Relaxed structures: amorphous Si17Ga6Te77

A learned potential made each cell by melting and quenching, and set its density. DFT then relaxed only the atoms.

A cell of the glass (Ga4Si14Te61), relaxed in r2SCAN-D3:
79
Lattice="14.2116 0 0 0 14.2116 0 0 0 14.2116" pbc="T T T"
Te 1.497 12.86 0.218
Te 5.014 0.222 0.401
Si 5.013 2.747 0.692
Te 2.62 3.416 0.827
Te 9.542 9.753 0.997
Te 13.252 1.579 1.079
Te 4.182 11.133 1.528
Te 11.082 4.835 1.705
Si 4.613 8.684 1.733
Te 8.239 7.385 1.996
Te 8.106 11.742 2.123
Te 2.632 7.245 2.229
Te 6.605 3.358 2.594
Te 11.982 12.566 2.575
Te 11.159 2.398 2.943
Te 13.509 8.964 3.216
Te 6.32 8.318 3.634
Si 9.825 12.275 3.869
Te 1.532 1.722 4.062
Te 1.55 12.005 4.05
Te 5.06 14.086 4.604
Si 5.447 2.405 4.658
Si 13.335 12.417 4.708
Te 8.92 0.117 4.983
Te 3.234 3.706 4.966
Te 13.675 5.274 5.088
Te 2.853 7.547 5.083
Si 0.306 7.634 5.119
Te 9.367 3.883 5.214
Te 9.412 6.647 5.154
Si 12.547 10.241 5.192
Si 2.607 13.989 5.241
Te 10.054 10.286 5.429
Te 13.027 0.437 5.898
Te 6.86 3.187 6.621
Te 13.619 9 7.094
Te 10.661 0.105 7.255
Ga 0.095 5.154 7.609
Te 2.9 10.974 7.621
Te 7.411 9.236 7.675
Te 2.167 13.644 7.713
Ga 2.948 3.787 7.75
Te 8.52 6.777 7.998
Te 2.4 6.34 8.192
Te 0.632 2.739 8.391
Te 4.883 2.446 8.822
Te 6.183 12.899 8.81
Te 12.184 6.24 8.927
Te 5.321 8.66 9.542
Si 4.571 11.1 9.489
Te 10.077 11.336 9.454
Te 12.513 0.382 9.846
Te 13.906 12.176 10.035
Te 11.074 4.035 10.251
Te 0.722 8.859 10.358
Te 8.69 1.018 10.642
Si 10.46 13.45 10.806
Te 3.02 1.31 10.927
Ga 13.762 6.665 11.047
Te 8.377 7.096 11.107
Si 6.731 13.675 11.15
Te 10.955 9.56 11.427
Te 0.981 4.458 11.492
Te 3.08 8.252 11.71
Te 3.401 11.607 11.67
Si 10.129 5.613 12.02
Si 12.682 11.304 12.13
Si 5.176 0.963 12.214
Te 5.988 3.384 12.603
Te 7.525 11.817 12.623
Te 0.639 0.636 12.85
Te 12.078 6.972 13.102
Te 11.175 13.052 13.17
Te 2.582 5.824 13.379
Ga 5.266 10.795 13.356
Te 5.647 8.114 13.705
Te 9.076 4.241 13.898
Te 14.184 10.48 13.936
Te 13.268 4.194 14.201

A cell of the glass (Ga6Si13Te62), relaxed in r2SCAN-D3:
81
Lattice="14.316 0 0 0 14.316 0 0 0 14.316" pbc="T T T"
Te 8.611 6.669 0.1
Si 14 12.098 0.315
Si 6.675 12.547 0.285
Te 1.329 13.985 0.43
Te 12.869 6.462 0.505
Te 0.984 9.979 0.517
Te 3.479 3.031 0.918
Te 0.855 3.731 1.429
Si 6.827 0.122 1.668
Te 7.198 10.481 1.744
Te 10.883 9.5 1.929
Te 12.224 12.406 2.195
Te 4.305 6.183 2.547
Te 10.975 3.147 2.649
Te 12.905 1.132 2.654
Ga 12.739 7.8 2.817
Te 8.981 13.929 2.847
Te 0.689 9.254 3.238
Te 4.828 10.328 3.243
Te 4.808 14.256 3.17
Si 4.396 2.447 3.309
Te 6.664 3.608 3.603
Te 1.853 5.436 3.636
Ga 13.786 11.497 4.204
Te 9.471 5.985 4.302
Te 5.319 7.913 4.427
Te 1.203 13.42 4.422
Te 12.395 6.438 4.97
Te 2.666 2.965 5.146
Si 9.169 0.635 5.172
Te 9.889 11.139 5.24
Te 11.584 1.397 5.377
Te 7.395 2.267 5.896
Te 0.712 7.467 6.095
Te 12.401 10.742 6.287
Te 6.42 12.671 6.635
Si 8.96 13.103 6.642
Te 3.075 10.829 6.667
Si 9.12 5.851 6.776
Si 1.888 13.065 6.81
Te 3.439 0.779 7.252
Te 6.698 5.435 7.329
Te 7.839 9.593 7.357
Te 10.61 4.028 7.725
Te 0.116 3.171 7.984
Te 9.863 7.887 8.089
Te 14.199 13.06 8.341
Te 13.717 7.361 8.544
Te 3.128 5.888 8.695
Si 4.253 10.671 8.911
Te 5.717 8.592 8.994
Te 9.806 12.789 9.02
Si 1.965 1.851 9.137
Si 0.71 5.335 9.192
Te 5.665 12.729 9.32
Te 7.103 1.754 9.58
Te 11.345 0.64 9.688
Ga 7.23 4.363 9.681
Te 9.896 4.681 10.362
Te 1.179 14.232 10.485
Ga 9.387 2.033 10.666
Te 2.596 10.258 10.705
Si 3.712 5.125 11.018
Te 3.44 2.6 11.051
Te 13.156 9.8 11.401
Te 0.055 4.855 11.555
Te 7.19 10.086 11.637
Te 6.07 5.517 11.72
Te 10.745 8.592 11.891
Ga 4.558 10.352 12.415
Te 12.761 12.32 12.432
Te 2.172 6.335 12.646
Te 8.608 12.219 13.043
Te 9.392 1.492 13.391
Te 4.461 12.715 13.499
Ga 6.981 8.67 13.937
Te 4.412 8.286 13.983
Te 13.626 1.49 14.082
Te 6.765 1.957 14.169
Te 11.027 3.758 14.206
Si 10.842 7.872 14.286

A cell of the glass (Ga4Si14Te62), relaxed in r2SCAN-D3:
80
Lattice="14.2762 0 0 0 14.2762 0 0 0 14.2762" pbc="T T T"
Te 8.577 12.577 0.353
Te 1.673 8.426 0.507
Te 10.046 5.367 0.606
Te 0.352 2.513 0.858
Te 1.463 12.669 0.974
Te 5.216 0.91 1.204
Te 14.05 6.549 1.232
Te 6.168 7.305 1.4
Te 12.496 9.881 1.724
Te 11.855 13.877 1.852
Te 5.099 11.083 2.015
Si 7.416 14.133 1.968
Si 0.947 4.499 2.224
Si 13.615 12.11 2.222
Te 3.346 4.93 2.668
Te 8.171 8.719 2.753
Te 8.713 1.963 2.885
Si 3.144 12.479 2.851
Te 11.577 3.101 3.451
Te 3.968 0.507 3.59
Te 10.736 10.602 3.723
Si 12.077 0.718 4.095
Te 7.371 12.823 4.14
Te 8.988 6.379 4.531
Si 14.224 12.1 4.487
Te 14.121 4.199 4.564
Te 2.216 11.099 4.753
Te 0.149 0.34 4.943
Te 13.407 6.929 4.852
Te 5.1 7.588 5.001
Si 8.45 0.659 5.072
Te 12.7 10.42 5.709
Te 10.673 14.179 6.015
Si 7.314 7.259 6.194
Te 7.191 2.405 6.357
Te 10.077 4.729 6.735
Te 11.984 6.62 7.214
Te 3.459 8.136 7.206
Te 8.441 9.335 7.169
Te 3.487 0.598 7.439
Te 3.197 4.052 7.444
Te 5.223 11.092 7.799
Te 6.962 5.661 8.106
Ga 5.965 0.971 8.212
Si 4.485 6.079 8.299
Te 7.247 12.966 8.337
Te 13.551 2.183 8.379
Te 13.987 13.676 8.579
Te 0.403 10.324 8.69
Te 3.027 12.512 8.77
Te 9.818 0.712 9.503
Te 0.087 5.396 9.516
Te 12.209 9.204 9.541
Te 7.204 9.37 9.624
Si 2.309 4.259 9.807
Te 10.612 12.292 10.036
Te 2.261 8.848 10.263
Ga 11.962 2.289 10.404
Te 10.503 4.415 10.536
Te 5.989 2.014 10.668
Te 3.954 5.941 10.79
Te 9.423 7.997 10.785
Si 12.854 13.255 10.8
Te 2.201 2.195 11.197
Si 8.102 0.934 11.387
Te 7.607 12.677 11.873
Te 4.828 12.854 12.228
Te 7.124 5.268 12.327
Te 14.086 5.557 12.313
Ga 0.862 8.024 12.321
Te 12.778 9.449 12.282
Te 14.245 11.775 12.295
Te 12.738 0.854 12.404
Si 9.328 4.172 12.754
Ga 1.726 3.708 13.26
Te 8.982 8.963 13.321
Te 9.049 1.796 13.536
Te 4.574 10.531 13.624
Si 8.031 6.743 14.138
Te 3.951 4.678 14.234

A cell of the glass (Ga4Si14Te61), relaxed in r2SCAN-D3:
79
Lattice="14.2116 0 0 0 14.2116 0 0 0 14.2116" pbc="T T T"
Te 11.359 4.541 0.046
Te 7.466 6.069 0.3
Te 8.652 10.326 0.611
Te 8.846 0.036 0.972
Te 4.289 0.641 1.79
Te 14.121 7.788 1.765
Te 12.235 11.898 1.836
Si 0.422 12.43 1.753
Te 11.473 2.394 2.023
Te 6.439 9.586 2.069
Si 4.651 4.485 2.264
Te 10.705 6.449 2.603
Te 2.206 10.83 2.576
Si 8.188 6.153 2.708
Te 4.05 6.837 3.043
Te 0.656 0.234 3.25
Te 3.045 2.838 3.242
Te 7.018 3.938 3.195
Te 7.227 13.933 3.186
Te 13.447 3.733 3.337
Te 1.407 6.701 3.824
Te 7.649 8.222 4.13
Te 9.236 12.35 4.346
Si 11.676 5.046 4.564
Te 0.513 10.513 4.714
Te 10.661 0.731 4.966
Si 0.596 13.006 5.318
Te 5.178 1.332 5.628
Te 9.96 3.675 5.71
Te 12.887 6.571 6.173
Te 6.017 10.928 6.161
Te 11.284 10.335 6.265
Te 1.003 2.523 6.413
Te 12.818 14.023 6.546
Te 2.453 4.947 6.838
Ga 8.004 12.562 6.753
Te 10.491 7.715 6.96
Te 2.21 12.866 7.24
Ga 3.171 1.103 7.278
Te 7.199 0.738 7.433
Te 4.488 7.574 7.764
Te 10.038 11.755 8.24
Te 0.873 9.094 8.318
Si 5.695 9.787 8.344
Te 7.661 4.759 8.538
Te 10.434 1.397 9.052
Te 14.135 2.785 9.052
Si 2.116 4.065 9.194
Te 7.891 9.174 9.391
Te 4.012 2.389 9.498
Si 2.737 7.89 9.532
Si 9.386 3.549 9.94
Te 4.365 11.346 9.859
Te 13.691 12.554 10.065
Te 11.019 5.433 10.267
Si 14.017 10.038 10.383
Te 6.272 5.292 10.836
Te 11.824 9.043 10.8
Te 2.053 5.885 10.917
Te 8.229 12.793 11.086
Si 3.455 9.409 11.163
Si 9.669 0.61 11.318
Ga 6.861 7.777 11.31
Te 12.706 3.808 11.688
Te 4.403 0.367 12.007
Te 8.455 2.686 12.133
Si 12.861 12.593 12.425
Te 1.312 9.739 12.46
Te 4.931 8.493 12.943
Te 11.53 0.399 13.032
Te 9.011 7.908 13.16
Te 12.021 10.415 13.467
Te 1.028 13.147 13.521
Ga 7.577 12.631 13.594
Te 0.931 1.768 13.854
Si 3.492 1.811 13.896
Te 4.147 4.264 13.95
Te 13.833 5.872 14.045
Te 4.996 12.545 13.973

A cell of the glass (Ga6Si13Te62), relaxed in r2SCAN-D3:
81
Lattice="14.316 0 0 0 14.316 0 0 0 14.316" pbc="T T T"
Te 7.817 13.795 0.282
Te 11.256 7.354 0.582
Te 3.237 8.845 0.591
Si 2.482 2.523 0.696
Si 10.312 13.616 0.692
Te 4.802 1.484 0.869
Te 10.848 11.157 0.956
Si 8.54 10.096 1.227
Te 9.512 3.789 1.314
Te 7.171 6.496 1.304
Te 12.009 2.761 1.915
Si 9.147 7.93 1.877
Te 2.979 6.445 1.967
Te 14.045 9.411 2.485
Te 2.687 12.456 2.464
Si 11.044 0.556 2.558
Te 5.787 3.325 2.649
Si 2.186 10.009 2.584
Te 1.552 2.994 2.937
Te 6.996 10.922 3.052
Te 13.144 13.791 3.375
Te 8.929 0.767 4.001
Te 4.773 7.226 3.995
Ga 3.802 2.722 4.303
Te 9.544 7.736 4.355
Si 3.055 8.998 4.592
Te 10.787 11.454 4.709
Si 8.653 10.07 4.764
Ga 2.874 12.993 5.032
Te 13.677 9.412 5.219
Te 4.668 0.536 5.381
Te 11.224 4.197 5.646
Ga 13.494 0.624 5.701
Te 1.318 7.517 5.725
Si 9.718 13.474 5.788
Te 13.94 3.243 5.878
Te 7.636 4.434 5.871
Te 4.102 10.774 6.014
Te 3.543 4.685 6.12
Te 0.915 13.303 6.721
Te 7.596 12.836 7.061
Te 7.884 10.072 7.157
Te 11.417 0.247 7.353
Te 7.99 2.115 7.389
Te 11.237 5.97 7.707
Te 7.181 6.401 7.746
Te 2.042 3.096 7.827
Te 12.32 11.666 8.105
Te 3.362 8.702 8.437
Te 13.307 8.967 8.654
Te 4.794 2.729 9.194
Te 4.343 13.364 9.282
Te 11.067 4.129 9.745
Ga 6.374 4.891 9.724
Te 0.717 5.307 9.737
Te 8.461 3.036 9.971
Te 13.385 1.631 10.072
Te 10.335 11.864 10.066
Te 3.159 6.472 10.23
Te 5.417 9.516 10.19
Te 0.124 13.371 10.319
Te 1.56 10.282 10.403
Si 3.824 11.429 10.814
Te 10.209 8.036 10.853
Si 12.667 8.509 11.07
Ga 5.506 13.988 11.55
Te 1.301 2.653 11.634
Ga 12.294 12.522 11.662
Te 8.141 13.739 11.85
Te 5.037 2.219 12.001
Te 13.806 6.54 12.077
Te 5.971 5.83 12.159
Te 13.463 10.344 12.66
Te 10.015 4.066 12.888
Si 9.874 6.629 12.917
Te 4.159 12.285 13.113
Te 11.762 0.232 13.202
Si 7.663 7.291 13.295
Te 7.407 9.829 13.28
Te 2.299 4.618 13.615
Te 1.236 0.737 13.707

A cell of the glass (Ga4Si14Te61), relaxed in r2SCAN-D3:
79
Lattice="14.2116 0 0 0 14.2116 0 0 0 14.2116" pbc="T T T"
Te 5.453 6.726 0.166
Te 0.302 13.448 0.194
Te 11.281 10.787 0.252
Te 4.233 11.306 0.628
Ga 4.196 13.883 0.765
Te 13.083 2.894 0.871
Te 2.347 4.37 0.902
Ga 7.391 8.344 0.874
Te 9.368 3.081 1.24
Te 9.716 7.192 1.395
Te 5.77 1.503 1.8
Ga 9.73 0.396 1.981
Te 2.013 0.395 2.152
Si 0.221 4.537 2.311
Te 13.415 6.809 2.61
Te 12.063 13.922 2.861
Si 4.749 10.548 2.953
Te 6.986 9.471 3.244
Te 7.61 4.054 3.311
Te 0.901 10.455 3.293
Te 3.066 8.726 3.455
Te 11.073 10 3.554
Te 7.939 0.062 3.99
Ga 2.094 12.78 4.095
Te 0.336 3.622 4.622
Si 11.402 12.275 4.625
Te 11.247 2.698 4.683
Te 4.549 12.276 4.766
Si 8.693 2.4 4.899
Te 9.129 6.357 4.888
Te 3.893 4.299 5.292
Te 4.901 1.701 5.621
Te 0.655 14.034 5.888
Si 10.921 4.852 5.98
Te 9.943 8.933 5.958
Te 0.095 9.901 5.966
Te 9.415 12.966 6.005
Te 13.216 5.9 6.216
Si 13.213 12.186 6.154
Te 5.327 6.271 6.532
Te 7.707 2.976 7.15
Te 6.212 10.206 7.501
Te 11.813 7.992 7.83
Te 5.198 0.569 8.202
Te 11.58 1.057 8.223
Te 10.112 4.033 8.252
Te 12.215 12.389 8.452
Te 3.543 6.433 8.638
Te 3.181 12.84 8.597
Te 8.069 9.323 9.403
Si 5.018 11.349 9.401
Te 1.417 2.866 9.584
Te 0.768 10.015 9.557
Te 9.049 12.202 9.976
Te 9.724 0.94 10.207
Te 13.534 7.847 10.549
Te 0.268 0.566 10.582
Te 4.856 5.003 10.635
Te 6.478 12.953 10.791
Te 4.171 9.596 10.993
Te 12.097 4.422 11.381
Te 1.628 6.365 11.394
Si 0.42 4.146 11.498
Te 10.316 7.777 11.506
Si 6.54 8.847 11.478
Te 6.924 2.809 12.032
Te 8.614 5.332 11.977
Si 6.371 6.553 12.053
Te 0.941 11.208 12.09
Te 12.45 11.936 12.228
Te 3.886 0.427 12.492
Te 11.174 2.061 12.56
Si 1.455 0.842 12.792
Te 7.709 10.151 13.232
Si 0.877 3.028 13.544
Si 11.106 8.279 13.862
Te 8.803 13.777 13.916
Te 13.508 7.432 14.109
Si 7.526 1.75 14.2
